Relaxed crystal structures

NpRu2 (Fd-3m), relaxed in PBE:
{"group": "Fd-3m", "origin": 2, "cell": {"a": 7.471}, "sites": [["Np", "8a", 0.125, 0.125, 0.125], ["Ru", "16d", 0.5, 0.5, 0.5]]}

NpRu2Si2 (I4/mmm), relaxed in PBE:
{"group": "I4/mmm", "cell": {"a": 4.167, "c": 9.619}, "sites": [["Np", "2a", 0, 0, 0], ["Ru", "4d", 0, 0.5, 0.25], ["Si", "4e", 0, 0, 0.3712]]}

Np2Ru2Sn (P4/mbm), relaxed in PBE:
{"group": "P4/mbm", "cell": {"a": 7.538, "c": 3.548}, "sites": [["Np", "4h", 0.1613, 0.6613, 0.5], ["Ru", "4g", 0.3588, 0.8588, 0], ["Sn", "2a", 0, 0, 0]]}

NpRuZn (Imma), relaxed in PBE:
{"group": "Imma", "cell": {"a": 4.656, "b": 5.724, "c": 7.7}, "sites": [["Np", "4e", 0, 0.25, 0.1381], ["Ru", "4b", 0, 0, 0.5], ["Zn", "4d", 0.25, 0.25, 0.75]]}

NpRu2Zn (R-3m), relaxed in PBE:
{"group": "R-3m", "cell": {"a": 5.359, "c": 24.767}, "sites": [["Np", "3a", 0, 0, 0], ["Np", "6c", 0, 0, 0.1347], ["Zn", "3b", 0, 0, 0.5], ["Zn", "6c", 0, 0, 0.3346], ["Ru", "18h", 0.5033, 0.4967, 0.0842]]}

NpRu (Pm-3m), relaxed in PBE:
{"group": "Pm-3m", "cell": {"a": 3.37}, "sites": [["Np", "1a", 0, 0, 0], ["Ru", "1b", 0.5, 0.5, 0.5]]}

Np3Ru2Hg (P4/mmm), relaxed in PBE:
{"group": "P4/mmm", "cell": {"a": 3.254, "c": 23.854}, "sites": [["Np", "1a", 0, 0, 0], ["Hg", "2h", 0.5, 0.5, 0.099], ["Np", "2g", 0, 0, 0.2018], ["Ru", "2h", 0.5, 0.5, 0.2753], ["Np", "2g", 0, 0, 0.3507], ["Ru", "2h", 0.5, 0.5, 0.4248], ["Np", "1b", 0, 0, 0.5]]}

NpHg (P4/mmm), relaxed in PBE:
{"group": "P4/mmm", "cell": {"a": 3.11, "c": 4.933}, "sites": [["Np", "1a", 0, 0, 0], ["Hg", "1d", 0.5, 0.5, 0.5]]}

Np3Zr3Ru4Hg2 (P4/mmm), relaxed in PBE:
{"group": "P4/mmm", "cell": {"a": 3.225, "c": 23.295}, "sites": [["Np", "1a", 0, 0, 0], ["Hg", "2h", 0.5, 0.5, 0.1025], ["Np", "2g", 0, 0, 0.208], ["Ru", "2h", 0.5, 0.5, 0.2864], ["Zr", "2g", 0, 0, 0.3574], ["Ru", "2h", 0.5, 0.5, 0.4294], ["Zr", "1b", 0, 0, 0.5]]}

Np3Zr3Ru4Pb2 (P4/mmm), relaxed in PBE:
{"group": "P4/mmm", "cell": {"a": 3.246, "c": 23.898}, "sites": [["Np", "1a", 0, 0, 0], ["Pb", "2h", 0.5, 0.5, 0.1063], ["Np", "2g", 0, 0, 0.2162], ["Ru", "2h", 0.5, 0.5, 0.2927], ["Zr", "2g", 0, 0, 0.3613], ["Ru", "2h", 0.5, 0.5, 0.4315], ["Zr", "1b", 0, 0, 0.5]]}

Np3Ru4In5 (P4/mmm), relaxed in PBE:
{"group": "P4/mmm", "cell": {"a": 4.623, "c": 11.569}, "sites": [["Np", "1a", 0, 0, 0], ["In", "1c", 0.5, 0.5, 0], ["In", "4i", 0, 0.5, 0.207], ["Ru", "2g", 0, 0, 0.3553], ["Ru", "2h", 0.5, 0.5, 0.369], ["Np", "2e", 0, 0.5, 0.5]]}

Np3Zr3Ru4Bi2 (P4/mmm), relaxed in PBE:
{"group": "P4/mmm", "cell": {"a": 3.273, "c": 23.726}, "sites": [["Np", "1a", 0, 0, 0], ["Bi", "2h", 0.5, 0.5, 0.105], ["Np", "2g", 0, 0, 0.2165], ["Ru", "2h", 0.5, 0.5, 0.2923], ["Zr", "2g", 0, 0, 0.3613], ["Ru", "2h", 0.5, 0.5, 0.4314], ["Zr", "1b", 0, 0, 0.5]]}

NpBi (P4/mmm), relaxed in PBE:
{"group": "P4/mmm", "cell": {"a": 3.617, "c": 4.326}, "sites": [["Np", "1a", 0, 0, 0], ["Bi", "1d", 0.5, 0.5, 0.5]]}

Np3Ru2Bi (P4/mmm), relaxed in PBE:
{"group": "P4/mmm", "cell": {"a": 3.35, "c": 23.645}, "sites": [["Np", "1a", 0, 0, 0], ["Bi", "2h", 0.5, 0.5, 0.1023], ["Np", "2g", 0, 0, 0.2107], ["Ru", "2h", 0.5, 0.5, 0.2838], ["Np", "2g", 0, 0, 0.3555], ["Ru", "2h", 0.5, 0.5, 0.4269], ["Np", "1b", 0, 0, 0.5]]}
